Relaxed surfaces of ScCoAl (Cmcm)

Miller indices refer to the conventional cell with roughly a = 5.0 Å, b = 8.9 Å, c = 8.2 Å. A slab's termination, or an adsorbate's site, needn't be the most stable one. Unless it was free, the lattice is the bulk crystal's, which may come from another functional.

A (112) slab (32 Al, 32 Co and 32 Sc atoms), relaxed in r2SCAN:
96
Lattice="10.1823 0 0 5.1474 12.1064 0 0 0 26.7769" pbc="T T F"
Sc 4.99 11.367 7.683
Sc 10.081 11.367 7.683
Al 3.958 2.267 7.841
Al 9.049 2.267 7.841
Co 1.36 2.359 8.236
Co 6.451 2.359 8.236
Sc 2.564 4.771 8.227
Sc 7.655 4.771 8.227
Al 5.104 6.358 8.736
Al 10.196 6.358 8.736
Co 5.004 8.804 8.785
Co 10.095 8.804 8.785
Al 2.553 0.298 8.873
Al 7.644 0.298 8.873
Co 5.113 3.888 9.359
Co 10.204 3.888 9.359
Sc 7.735 7.838 9.417
Sc 12.826 7.838 9.417
Al 6.446 10.442 9.89
Al 11.537 10.442 9.89
Co 9.022 10.483 9.876
Co 14.113 10.483 9.876
Sc 5.168 0.999 10.234
Sc 10.26 0.999 10.234
Sc 2.564 2.797 10.491
Sc 7.656 2.797 10.491
Al 6.48 5.511 10.839
Al 11.571 5.511 10.839
Co 3.855 5.518 10.876
Co 8.946 5.518 10.876
Sc 5.165 8.098 11.249
Sc 10.256 8.098 11.249
Co 7.654 12.094 11.447
Co 12.745 12.094 11.447
Al 5.146 3.518 11.897
Al 10.237 3.518 11.897
Al 7.739 9.543 11.896
Al 12.83 9.543 11.896
Co 7.785 7.021 12.33
Co 12.876 7.021 12.33
Sc 5.205 11.008 12.504
Sc 10.296 11.008 12.504
Co 1.32 1.495 12.831
Co 6.412 1.495 12.831
Al 3.793 1.525 12.859
Al 8.884 1.525 12.859
Sc 2.628 4.224 13.282
Sc 7.719 4.224 13.282
Sc 5.149 5.983 13.495
Sc 10.241 5.983 13.495
Al 3.984 8.682 13.918
Co 6.457 8.713 13.946
Al 9.075 8.682 13.918
Co 11.548 8.713 13.946
Sc 7.72 11.306 14.273
Sc 12.811 11.306 14.273
Co 5.084 3.186 14.447
Co 10.175 3.186 14.447
Al 5.13 0.665 14.881
Al 10.221 0.665 14.881
Al 7.723 6.69 14.88
Al 12.814 6.69 14.88
Co 5.271 10.22 15.33
Co 10.362 10.22 15.33
Sc 2.612 2.109 15.528
Sc 7.703 2.109 15.528
Co 3.922 4.69 15.901
Al 6.389 4.696 15.938
Co 9.013 4.69 15.901
Al 11.48 4.696 15.938
Sc 5.213 7.411 16.285
Sc 10.304 7.411 16.285
Sc 7.7 9.208 16.543
Sc 12.791 9.208 16.543
Co 8.994 11.831 16.9
Co 14.085 11.831 16.9
Al 6.479 11.872 16.887
Al 11.57 11.872 16.887
Sc 5.134 2.37 17.36
Sc 10.225 2.37 17.36
Co 7.756 6.319 17.418
Co 12.847 6.319 17.418
Al 5.224 9.909 17.904
Al 10.315 9.909 17.904
Co 2.773 1.403 17.992
Co 7.864 1.403 17.992
Al 2.673 3.849 18.041
Al 7.764 3.849 18.041
Co 6.417 7.849 18.541
Co 11.508 7.849 18.541
Sc 5.213 5.437 18.55
Sc 10.304 5.437 18.55
Al 3.819 7.94 18.936
Al 8.911 7.94 18.936
Sc 7.935 10.947 19.093
Sc 13.026 10.947 19.093

A (001) slab (16 Al, 16 Co and 16 Sc atoms, net moment 0.3 μB), relaxed in r2SCAN:
48
Lattice="5.0629 0 0 0 8.8343 0 0 0 31.559" pbc="T T F"
Sc 2.531 8.562 7.892
Al 2.531 2.747 8.096
Sc 0 5.709 8.187
Al 0 1.478 9.232
Al 2.531 5.895 9.456
Co 1.138 3.758 9.708
Co 3.925 3.758 9.708
Co 1.136 7.927 9.666
Co 3.927 7.927 9.666
Sc 2.531 1.422 10.846
Sc 0 5.833 11.155
Al 0 0.073 11.642
Al 2.531 4.411 11.656
Sc 0 2.927 12.137
Sc 2.531 7.438 12.085
Co 1.345 0.688 13.699
Co 3.718 0.688 13.699
Al 2.531 2.83 13.687
Co 1.195 5.108 13.705
Co 3.868 5.108 13.705
Al 0 7.286 13.706
Sc 0 2.976 15.234
Sc 2.531 7.387 15.219
Al 0 0.005 15.779
Al 2.531 4.412 15.78
Sc 2.531 1.441 16.325
Sc 0 5.865 16.34
Al 0 1.587 17.872
Co 1.187 3.729 17.86
Co 3.876 3.729 17.86
Al 2.531 5.965 17.853
Co 1.336 8.144 17.854
Co 3.727 8.144 17.854
Sc 2.531 1.49 19.423
Sc 0 5.813 19.474
Al 0 0.006 19.903
Al 2.531 4.344 19.917
Sc 2.531 7.418 20.404
Sc 0 2.995 20.713
Co 1.393 0.66 21.851
Co 3.669 0.66 21.851
Co 1.396 5.325 21.893
Co 3.667 5.325 21.893
Al 0 7.356 22.103
Al 2.531 2.94 22.327
Sc 2.531 7.542 23.372
Al 0 1.67 23.463
Sc 0 4.69 23.667

A (110) slab (24 Al, 24 Co and 24 Sc atoms), relaxed in r2SCAN:
72
Lattice="8.3295 0 0 0 10.1823 0 0 0 26.7007" pbc="T T F"
Sc 0.519 -0.001 7.466
Sc 3.645 -0.001 7.466
Sc 0.519 5.091 7.466
Sc 3.645 5.091 7.466
Co 2.082 2.485 7.644
Co 2.082 7.576 7.644
Al 6.247 1.267 8.129
Al 6.247 6.358 8.129
Co 6.247 3.952 8.523
Co 6.247 9.044 8.523
Al 4.2 2.591 8.932
Al 8.295 2.591 8.932
Al 4.2 7.682 8.932
Al 8.295 7.682 8.932
Co 2.082 1.302 9.715
Al 2.082 3.95 9.709
Co 2.082 6.393 9.715
Al 2.082 9.041 9.709
Sc 4.706 0.067 10.405
Sc 7.788 0.067 10.405
Sc 4.706 5.158 10.405
Sc 7.788 5.158 10.405
Co 6.247 2.545 10.491
Co 6.247 7.636 10.491
Co 2.082 0.092 11.86
Sc 0.539 2.568 11.865
Sc 3.625 2.568 11.865
Co 2.082 5.183 11.86
Sc 0.539 7.66 11.865
Sc 3.625 7.66 11.865
Co 6.247 1.322 12.568
Al 6.247 3.796 12.594
Co 6.247 6.413 12.568
Al 6.247 8.887 12.594
Al 0 0.056 13.35
Al 4.165 0.056 13.35
Al 0 5.147 13.35
Al 4.165 5.147 13.35
Al 2.082 1.407 14.107
Co 2.082 3.881 14.132
Al 2.082 6.499 14.107
Co 2.082 8.973 14.132
Co 6.247 0.021 14.841
Sc 4.704 2.635 14.836
Sc 7.79 2.635 14.836
Co 6.247 5.112 14.841
Sc 4.704 7.726 14.836
Sc 7.79 7.726 14.836
Co 2.082 2.659 16.21
Co 2.082 7.75 16.21
Sc 0.541 0.046 16.295
Sc 3.624 0.046 16.295
Sc 0.541 5.137 16.295
Sc 3.624 5.137 16.295
Al 6.247 1.254 16.992
Co 6.247 3.902 16.986
Al 6.247 6.345 16.992
Co 6.247 8.993 16.986
Al 0.035 2.613 17.768
Al 4.13 2.613 17.768
Al 0.035 7.704 17.768
Al 4.13 7.704 17.768
Co 2.082 1.251 18.178
Co 2.082 6.342 18.178
Al 2.082 3.937 18.571
Al 2.082 9.028 18.571
Co 6.247 2.719 19.057
Co 6.247 7.81 19.057
Sc 4.684 0.113 19.235
Sc 7.81 0.113 19.235
Sc 4.684 5.204 19.235
Sc 7.81 5.204 19.235

A (132) slab (40 Al, 40 Co and 40 Sc atoms), relaxed in r2SCAN:
120
Lattice="13.1552 0 0 1.377 13.0391 0 0 0 25.6249" pbc="T T F"
Co 6.824 2.408 7.878
Co 14.09 8.927 7.878
Sc 11.563 2.392 8.241
Sc 3.158 4.695 8.202
Sc 5.674 8.911 8.241
Sc 10.424 11.215 8.202
Al 11.53 5.354 8.344
Al 5.641 11.873 8.344
Al 7.16 6.497 8.416
Al 14.426 13.017 8.416
Al 8.935 1.128 8.451
Al 0.707 6.442 8.484
Al 3.046 7.648 8.451
Al 7.973 12.962 8.484
Co 5.906 4.363 8.626
Co 13.172 10.883 8.626
Sc 4.363 1.815 8.742
Co 1.06 2.145 8.739
Sc 8.779 4.008 8.658
Sc 11.629 8.335 8.742
Co 8.326 8.664 8.739
Sc 2.89 10.528 8.658
Co 13.521 4.208 9.553
Co 4.912 6.467 9.609
Co 7.632 10.727 9.553
Co 12.178 12.987 9.609
Sc 2.32 0.069 10.376
Sc 6.902 2.26 10.364
Sc 9.586 6.588 10.376
Sc 1.013 8.78 10.364
Co 9.913 1.921 10.635
Al 2.301 3.059 10.578
Al 11.191 4.119 10.609
Co 12.439 6.365 10.643
Co 4.024 8.441 10.635
Al 9.567 9.579 10.578
Al 5.302 10.639 10.609
Co 6.55 12.884 10.643
Al 4.627 4.116 10.707
Al 6.996 5.228 10.734
Al 11.893 10.635 10.707
Al 14.262 11.747 10.734
Sc 12.828 1.664 10.896
Sc 2.337 5.994 10.898
Sc 6.939 8.183 10.896
Sc 9.603 12.513 10.898
Co 4.271 1.777 11.651
Co 11.537 8.296 11.651
Co 8.916 4.085 11.777
Co 3.027 10.604 11.777
Sc 13.553 4.241 12.537
Sc 4.944 6.411 12.492
Sc 7.664 10.761 12.537
Sc 12.21 12.93 12.492
Al 6.194 0.669 12.755
Al 1.992 1.756 12.812
Al 8.57 1.756 12.812
Co 3.247 3.982 12.819
Co 8.003 6.048 12.806
Al 13.461 7.188 12.755
Al 2.681 8.275 12.812
Al 9.258 8.275 12.812
Co 10.513 10.502 12.819
Co 2.114 12.568 12.806
Al 10.945 2.842 12.87
Al 5.056 9.362 12.87
Sc 6.306 3.62 13.132
Sc 10.852 5.789 13.088
Sc 13.572 10.139 13.132
Sc 4.963 12.309 13.088
Co 2.335 5.946 13.848
Co 9.601 12.466 13.848
Co 12.869 1.734 13.974
Co 6.98 8.254 13.974
Sc 4.311 1.847 14.728
Sc 8.913 4.037 14.727
Sc 11.578 8.367 14.728
Sc 3.024 10.556 14.727
Al 4.254 4.803 14.891
Al 6.623 5.915 14.918
Al 11.52 11.322 14.891
Al 13.889 12.434 14.918
Al 1.683 0.452 15.047
Co 7.226 1.59 14.99
Co 11.966 3.666 14.982
Al 13.215 5.911 15.016
Al 8.949 6.972 15.047
Co 1.337 8.11 14.99
Co 6.077 10.186 14.982
Al 7.326 12.431 15.016
Sc 1.664 3.442 15.249
Sc 8.93 9.962 15.249
Sc 10.238 1.251 15.261
Sc 4.348 7.77 15.261
Co 6.339 3.563 16.016
Co 13.605 10.083 16.016
Co 10.885 5.823 16.072
Co 4.996 12.342 16.072
Co 2.924 1.366 16.886
Sc 12.777 1.696 16.883
Co 10.191 7.886 16.886
Sc 6.888 8.216 16.883
Co 5.344 5.668 16.999
Sc 2.471 6.022 16.967
Co 12.611 12.187 16.999
Sc 9.737 12.542 16.967
Al 10.543 3.589 17.141
Al 4.654 10.108 17.141
Al 8.204 2.383 17.174
Al 4.09 3.533 17.208
Al 2.315 8.902 17.174
Al 11.356 10.053 17.208
Al 12.876 4.677 17.281
Al 6.986 11.196 17.281
Sc 5.576 1.119 17.384
Sc 8.093 5.335 17.423
Sc 12.842 7.639 17.384
Sc 2.204 11.855 17.423
Co 10.315 1.103 17.747
Co 4.426 7.623 17.747

A (021) slab (24 Al, 24 Co and 24 Sc atoms, net moment 3.4 μB), relaxed in r2SCAN:
72
Lattice="5.0629 0 0 0 18.8565 0 0 0 26.6072" pbc="T T F"
Al 0 3.946 7.602
Sc 2.531 5.866 7.559
Al 0 1.303 7.898
Sc 0 17.305 7.969
Al 2.531 8.808 8.156
Sc 0 10.535 8.411
Sc 2.531 2.684 8.537
Al 0 7.436 9.209
Co 1.256 14.951 9.255
Co 3.807 14.951 9.255
Al 2.531 17.019 9.275
Co 1.155 5.162 9.355
Co 3.908 5.162 9.355
Co 1.212 0.22 9.739
Co 3.851 0.22 9.739
Co 1.283 9.473 10.045
Co 3.779 9.473 10.045
Sc 2.531 12.015 10.18
Sc 0 2.783 10.41
Sc 2.531 7.103 10.719
Al 0 13.508 10.773
Sc 0 16.632 10.899
Al 2.531 4.207 11.065
Al 2.531 1.65 11.402
Al 0 11.016 11.377
Sc 2.531 14.854 11.621
Al 2.531 17.933 11.731
Al 0 8.392 11.822
Sc 0 5.52 11.908
Sc 0 0.462 12.392
Sc 2.531 9.859 12.359
Co 1.336 12.542 12.833
Co 3.727 12.542 12.833
Co 1.21 3.154 13.026
Co 3.853 3.154 13.026
Al 0 14.662 13.204
Al 2.531 5.345 13.403
Co 1.322 16.853 13.581
Co 3.741 16.853 13.581
Co 1.195 7.465 13.774
Co 3.868 7.465 13.774
Sc 2.531 0.688 14.215
Sc 0 10.148 14.248
Sc 2.531 14.487 14.699
Al 2.531 11.615 14.785
Al 0 2.074 14.876
Sc 0 5.153 14.986
Al 2.531 8.991 15.23
Al 0 18.357 15.205
Al 0 15.8 15.542
Sc 2.531 3.375 15.708
Al 2.531 6.499 15.834
Sc 0 12.904 15.888
Sc 2.531 17.224 16.197
Sc 0 7.992 16.427
Co 1.248 10.534 16.563
Co 3.815 10.534 16.563
Co 1.319 0.93 16.868
Co 3.744 0.93 16.868
Al 0 2.988 17.332
Co 1.376 14.845 17.252
Co 3.687 14.845 17.252
Co 1.275 5.056 17.352
Co 3.788 5.056 17.352
Al 2.531 12.571 17.398
Sc 0 17.323 18.07
Sc 2.531 9.472 18.197
Al 0 11.199 18.451
Sc 2.531 2.702 18.638
Al 2.531 18.704 18.71
Sc 0 14.141 19.048
Al 2.531 16.061 19.005

A (010) slab (16 Al, 16 Co and 16 Sc atoms, net moment 0.7 μB), relaxed in r2SCAN:
48
Lattice="5.0629 0 0 0 8.3295 0 0 0 31.269" pbc="T T F"
Al 2.531 6.247 7.354
Sc 0 4.589 7.563
Sc 0 7.905 7.563
Co 1.126 2.082 8.532
Co 3.937 2.082 8.532
Al 2.531 4.182 8.986
Al 2.531 8.313 8.986
Co 1.172 6.247 9.623
Co 3.891 6.247 9.623
Sc 0 0.533 10.456
Sc 0 3.632 10.456
Al 2.531 2.082 10.652
Al 0 6.247 11.833
Sc 2.531 4.715 11.974
Sc 2.531 7.78 11.974
Co 1.321 2.082 12.765
Co 3.742 2.082 12.765
Al 0 4.179 13.425
Al 0 8.316 13.425
Co 1.339 6.247 14.115
Co 3.724 6.247 14.115
Sc 2.531 0.539 14.862
Sc 2.531 3.626 14.862
Al 0 2.082 14.985
Al 2.531 6.247 16.284
Sc 0 4.704 16.406
Sc 0 7.791 16.406
Co 1.192 2.082 17.154
Co 3.87 2.082 17.154
Al 2.531 0.014 17.844
Al 2.531 4.151 17.844
Co 1.211 6.247 18.504
Co 3.852 6.247 18.504
Sc 0 0.55 19.295
Sc 0 3.615 19.295
Al 2.531 2.082 19.436
Al 0 6.247 20.617
Sc 2.531 4.697 20.813
Sc 2.531 7.797 20.813
Co 1.36 2.082 21.645
Co 3.703 2.082 21.645
Al 0 0.017 22.283
Al 0 4.148 22.283
Co 1.405 6.247 22.737
Co 3.658 6.247 22.737
Sc 2.531 0.425 23.706
Sc 2.531 3.74 23.706
Al 0 2.082 23.915

A (001) slab (16 Al, 16 Co and 16 Sc atoms), relaxed in r2SCAN with the first 20 atoms held:
48
Lattice="5.0629 0 0 0 8.8343 0 0 0 31.0235" pbc="T T F"
Sc 0 2.971 12.15
Sc 2.531 7.388 12.15
Co 1.343 0.689 13.697
Co 3.72 0.689 13.697
Al 2.531 2.858 13.697
Co 1.189 5.107 13.697
Co 3.874 5.107 13.697
Al 0 7.276 13.697
Sc 0 2.971 15.244
Sc 2.531 7.388 15.244
Al 0 0 15.78
Al 2.531 4.417 15.78
Sc 2.531 1.446 16.315
Sc 0 5.864 16.315
Al 0 1.559 17.862
Co 1.189 3.728 17.862
Co 3.874 3.728 17.862
Al 2.531 5.976 17.862
Co 1.343 8.145 17.862
Co 3.72 8.145 17.862
Sc 0 3.87 7.668
Sc 2.531 8.287 7.668
Al 2.531 2.301 8.134
Al 0 6.719 8.134
Al 0 1.394 9.285
Al 2.531 5.811 9.285
Co 1.268 3.619 9.728
Co 3.795 3.619 9.728
Co 1.263 8.037 9.728
Co 3.8 8.037 9.728
Sc 2.531 1.391 10.991
Sc 0 5.808 10.991
Al 0 0.032 11.663
Al 2.531 4.45 11.663
Sc 2.531 1.446 19.479
Sc 0 5.863 19.479
Al 2.531 4.371 19.884
Al 0 8.788 19.884
Sc 0 3.017 20.55
Sc 2.531 7.434 20.55
Co 1.151 0.864 21.837
Co 3.912 0.864 21.837
Co 1.381 5.281 21.837
Co 3.682 5.281 21.837
Al 2.531 2.911 22.211
Al 0 7.328 22.211
Sc 0 4.2 23.413
Sc 2.531 8.617 23.413

A (011) slab (16 Al, 16 Co and 16 Sc atoms, net moment 1.7 μB), relaxed in r2SCAN:
48
Lattice="5.0629 0 0 0 12.1419 0 0 0 26.7545" pbc="T T F"
Sc 2.531 6.411 7.622
Sc 0 1.176 8.201
Co 1.227 3.944 8.27
Co 3.836 3.944 8.27
Al 2.531 9.151 8.375
Al 0 5.943 8.848
Al 2.531 11.713 8.762
Al 2.531 2.113 9.217
Sc 0 10.229 9.418
Co 1.358 7.687 9.92
Co 3.705 7.687 9.92
Sc 2.531 5.026 10.29
Sc 0 3.15 10.495
Co 1.193 0.529 10.728
Co 3.87 0.529 10.728
Sc 2.531 10.011 11.243
Al 0 6.027 11.463
Al 2.531 2.427 11.876
Al 0 8.591 11.897
Al 0 11.163 12.29
Sc 2.531 7.177 12.466
Co 1.199 4.401 12.889
Co 3.864 4.401 12.889
Sc 0 1.818 13.256
Sc 2.531 12.11 13.499
Co 1.333 9.527 13.865
Co 3.73 9.527 13.865
Sc 0 6.751 14.288
Al 2.531 2.766 14.464
Al 2.531 5.338 14.857
Al 0 11.501 14.879
Al 2.531 7.901 15.291
Sc 0 3.918 15.512
Co 1.338 1.258 16.026
Co 3.724 1.258 16.026
Sc 2.531 10.778 16.259
Sc 0 8.903 16.464
Co 1.173 6.241 16.835
Co 3.89 6.241 16.835
Sc 2.531 3.699 17.337
Al 0 11.816 17.538
Al 2.531 7.986 17.907
Al 0 2.216 17.993
Al 0 4.778 18.379
Co 1.304 9.984 18.484
Co 3.759 9.984 18.484
Sc 2.531 0.611 18.553
Sc 0 7.517 19.132

A (012) slab (24 Al, 24 Co and 24 Sc atoms, net moment 2.7 μB), relaxed in r2SCAN:
72
Lattice="5.0629 0 0 0 19.5336 0 0 0 26.7556" pbc="T T F"
Al 0 6.822 7.679
Sc 0 3.639 7.822
Sc 2.531 11.163 8.395
Al 0 9.434 8.5
Al 0 0.579 8.735
Co 1.388 5.367 8.846
Co 3.675 5.367 8.846
Sc 2.531 7.958 8.832
Co 1.246 13.857 9.218
Co 3.817 13.857 9.218
Al 2.531 3.317 9.376
Sc 0 16.748 9.399
Al 0 11.804 9.634
Sc 2.531 18.832 9.667
Al 2.531 15.724 10.197
Co 1.346 1.619 10.526
Co 3.717 1.619 10.526
Sc 0 7.161 10.535
Co 1.332 9.899 10.681
Co 3.731 9.899 10.681
Sc 0 4.123 10.86
Al 2.531 5.673 10.95
Sc 2.531 12.517 11.12
Al 0 19.097 11.179
Sc 0 14.421 11.428
Al 2.531 8.066 11.871
Co 1.232 17.094 11.882
Co 3.831 17.094 11.882
Al 0 11.429 12.296
Sc 2.531 0.247 12.578
Sc 2.531 3.274 12.647
Al 0 1.766 12.677
Al 2.531 15.05 12.815
Co 1.175 6.009 13.004
Co 3.888 6.009 13.004
Sc 0 8.592 13.283
Sc 2.531 10.498 13.472
Co 1.357 13.081 13.751
Co 3.706 13.081 13.751
Al 0 4.04 13.941
Sc 0 15.816 14.108
Al 2.531 17.324 14.079
Sc 0 18.844 14.178
Al 2.531 7.661 14.459
Co 1.299 1.996 14.874
Co 3.764 1.996 14.874
Al 0 11.024 14.885
Sc 2.531 4.669 15.328
Sc 0 6.574 15.636
Al 2.531 19.526 15.577
Al 0 13.417 15.806
Sc 2.531 14.967 15.896
Co 1.199 9.191 16.075
Co 3.864 9.191 16.075
Sc 2.531 11.929 16.22
Co 1.186 17.471 16.229
Co 3.877 17.471 16.229
Al 0 3.366 16.558
Sc 0 0.258 17.088
Al 2.531 7.286 17.121
Sc 2.531 2.342 17.357
Al 0 15.773 17.379
Co 1.286 5.233 17.537
Co 3.777 5.233 17.537
Sc 0 11.132 17.924
Co 1.143 13.723 17.91
Co 3.92 13.723 17.91
Al 2.531 18.511 18.021
Al 2.531 9.656 18.256
Sc 0 7.927 18.361
Sc 2.531 15.451 18.933
Al 2.531 12.268 19.077

A (023) slab (40 Al, 40 Co and 40 Sc atoms, net moment 7.6 μB), relaxed in r2SCAN:
120
Lattice="5.0629 0 0 0 31.3039 0 0 0 26.6535" pbc="T T F"
Al 0 0.64 7.744
Al 0 18.989 7.745
Al 2.531 2.731 7.948
Sc 0 7.11 8.238
Sc 2.531 23.289 8.283
Al 2.531 5.47 8.518
Sc 2.531 12.824 8.531
Sc 0 15.032 8.526
Al 0 21.573 8.486
Sc 0 28.568 8.585
Co 1.278 10.03 8.653
Co 3.785 10.03 8.653
Sc 2.531 30.853 8.692
Sc 2.531 20.073 8.875
Sc 0 3.888 9.002
Co 1.273 17.44 8.979
Co 3.79 17.44 8.979
Co 1.277 26.008 8.951
Co 3.786 26.008 8.951
Al 2.531 8.012 9.278
Al 0 12.001 9.395
Co 1.263 1.623 9.508
Co 3.8 1.623 9.508
Al 0 24.001 9.472
Al 2.531 15.481 9.824
Al 2.531 27.94 9.81
Al 0 31.021 10.294
Co 1.2 6.283 10.609
Co 3.863 6.283 10.609
Sc 0 19.463 10.643
Co 1.34 22.16 10.63
Co 3.723 22.16 10.63
Sc 0 8.948 10.683
Sc 2.531 10.851 10.785
Co 1.264 13.635 10.846
Co 3.799 13.635 10.846
Sc 2.531 3.629 10.88
Sc 2.531 24.781 10.938
Al 2.531 17.942 11.058
Sc 0 26.729 11.112
Sc 0 16.434 11.166
Co 1.211 29.299 11.446
Co 3.852 29.299 11.446
Al 0 2.155 11.46
Sc 2.531 0.639 11.615
Al 2.531 20.375 11.896
Al 0 4.645 12.041
Al 2.531 7.99 11.978
Al 0 11.712 12.055
Al 0 23.783 12.15
Al 2.531 27.399 12.516
Sc 2.531 15.67 12.887
Al 0 14.156 13.012
Co 1.193 18.417 13.121
Co 3.87 18.417 13.121
Co 1.205 9.849 13.171
Co 3.858 9.849 13.171
Sc 2.531 12.684 13.216
Sc 0 7.255 13.255
Sc 0 21.009 13.294
Sc 2.531 5.35 13.398
Sc 2.531 22.9 13.359
Sc 0 31.225 13.437
Co 1.326 2.756 13.482
Co 3.737 2.756 13.482
Co 1.338 25.492 13.533
Co 3.725 25.492 13.533
Al 2.531 29.753 13.641
Sc 0 28.239 13.766
Al 0 16.51 14.137
Al 2.531 20.126 14.503
Al 2.531 0.894 14.598
Al 2.531 7.96 14.613
Al 0 4.616 14.675
Al 0 23.534 14.757
Sc 0 11.966 15.038
Al 2.531 10.451 15.193
Co 1.321 14.61 15.208
Co 3.742 14.61 15.208
Sc 2.531 17.18 15.541
Sc 2.531 27.475 15.488
Al 0 25.967 15.596
Sc 0 19.128 15.715
Sc 0 8.976 15.773
Co 1.268 30.274 15.808
Co 3.795 30.274 15.808
Sc 0 1.754 15.868
Sc 2.531 3.658 15.97
Co 1.331 6.322 16.044
Co 3.732 6.322 16.044
Co 1.191 21.749 16.023
Co 3.872 21.749 16.023
Sc 2.531 24.446 16.01
Al 2.531 12.888 16.36
Al 0 15.969 16.844
Al 0 28.428 16.83
Co 1.269 10.982 17.145
Co 3.794 10.982 17.145
Al 2.531 19.908 17.181
Al 2.531 0.604 17.258
Al 0 4.593 17.376
Sc 2.531 8.717 17.652
Co 1.255 17.901 17.702
Co 3.808 17.901 17.702
Co 1.258 26.469 17.674
Co 3.805 26.469 17.674
Sc 0 23.836 17.778
Co 1.254 2.576 18.001
Co 3.809 2.576 18.001
Sc 0 13.056 17.961
Al 0 7.136 18.136
Sc 2.531 15.341 18.069
Sc 2.531 28.877 18.127
Sc 0 31.085 18.123
Al 2.531 22.336 18.167
Sc 2.531 5.495 18.416
Sc 0 20.62 18.371
Al 0 9.874 18.705
Al 2.531 11.965 18.909
Al 2.531 24.92 18.909

A (132) slab (40 Al, 40 Co and 40 Sc atoms), relaxed in r2SCAN:
120
Lattice="13.1552 0 0 1.377 13.0391 0 0 0 25.8946" pbc="T T F"
Co 2.305 6.137 7.985
Co 9.571 12.656 7.985
Sc 4.345 1.786 8.369
Sc 8.949 3.946 8.357
Sc 11.611 8.305 8.369
Sc 3.059 10.465 8.357
Al 4.307 4.759 8.452
Al 13.076 5.838 8.508
Al 11.574 11.279 8.452
Al 7.187 12.357 8.508
Al 1.761 0.453 8.583
Al 9.028 6.972 8.583
Al 6.689 5.748 8.725
Al 13.956 12.268 8.725
Co 7.132 1.47 8.819
Sc 1.602 3.433 8.762
Co 11.785 3.704 8.8
Co 1.243 7.989 8.819
Sc 8.868 9.953 8.762
Co 5.896 10.223 8.8
Sc 10.293 1.188 8.871
Sc 4.404 7.707 8.871
Co 6.282 3.514 9.661
Co 13.548 10.034 9.661
Co 10.876 5.838 9.768
Co 4.987 12.358 9.768
Sc 12.858 1.618 10.508
Sc 2.403 5.972 10.486
Sc 6.969 8.137 10.508
Sc 9.669 12.492 10.486
Co 2.67 1.322 10.75
Al 8.218 2.437 10.749
Al 3.995 3.503 10.733
Co 9.936 7.842 10.75
Al 2.329 8.957 10.749
Al 11.261 10.023 10.733
Al 10.556 3.464 10.837
Co 5.248 5.769 10.784
Al 4.667 9.983 10.837
Co 12.514 12.288 10.784
Al 12.937 4.566 10.859
Al 7.048 11.086 10.859
Sc 5.594 1.014 11.037
Sc 12.86 7.534 11.037
Sc 8.33 5.378 11.059
Sc 2.441 11.898 11.059
Co 10.223 1.156 11.83
Co 4.334 7.676 11.83
Co 1.696 3.437 11.881
Co 8.962 9.957 11.881
Sc 10.902 5.789 12.627
Sc 5.013 12.309 12.627
Sc 6.328 3.613 12.673
Sc 13.594 10.132 12.673
Al 12.15 0.041 12.901
Al 1.347 1.129 12.947
Al 7.925 1.129 12.947
Co 0.773 5.41 12.931
Al 6.261 6.56 12.901
Al 2.036 7.649 12.947
Al 8.613 7.649 12.947
Co 8.04 11.93 12.931
Al 3.699 2.217 12.993
Co 9.187 3.367 12.963
Al 10.965 8.737 12.993
Co 3.298 9.887 12.963
Sc 3.633 5.165 13.222
Sc 10.899 11.684 13.222
Sc 12.214 2.988 13.267
Sc 6.325 9.508 13.267
Co 8.264 5.34 14.014
Co 2.375 11.86 14.014
Co 5.626 1.102 14.065
Co 12.892 7.621 14.065
Sc 1.63 3.4 14.836
Sc 8.897 9.919 14.836
Sc 10.255 1.244 14.858
Sc 4.366 7.763 14.858
Al 10.179 4.212 15.036
Al 4.29 10.731 15.036
Co 13.179 0.936 15.145
Co 4.713 3.009 15.111
Al 12.56 5.314 15.058
Al 1.742 6.34 15.146
Co 7.29 7.455 15.145
Co 11.979 9.528 15.111
Al 6.671 11.833 15.058
Al 9.008 12.86 15.146
Al 5.965 5.274 15.162
Al 13.231 11.794 15.162
Sc 2.991 0.64 15.387
Sc 7.558 2.805 15.408
Sc 10.258 7.16 15.387
Sc 1.669 9.325 15.408
Co 12.239 2.939 16.127
Co 6.35 9.459 16.127
Co 3.678 5.263 16.234
Co 10.944 11.783 16.234
Sc 5.556 1.07 17.024
Sc 12.822 7.59 17.024
Co 8.717 0.788 17.075
Co 11.331 5.074 17.095
Sc 8.358 5.344 17.132
Co 2.828 7.308 17.075
Co 5.442 11.594 17.095
Sc 2.469 11.864 17.132
Al 3.271 3.029 17.17
Al 10.537 9.549 17.17
Al 0.933 1.805 17.312
Al 8.199 8.325 17.312
Al 10.04 2.94 17.387
Al 5.653 4.019 17.442
Al 4.151 9.459 17.387
Al 12.919 10.538 17.442
Sc 11.504 0.472 17.525
Sc 1.012 4.832 17.537
Sc 5.615 6.992 17.525
Sc 8.278 11.351 17.537
Co 7.656 2.641 17.91
Co 1.766 9.16 17.91
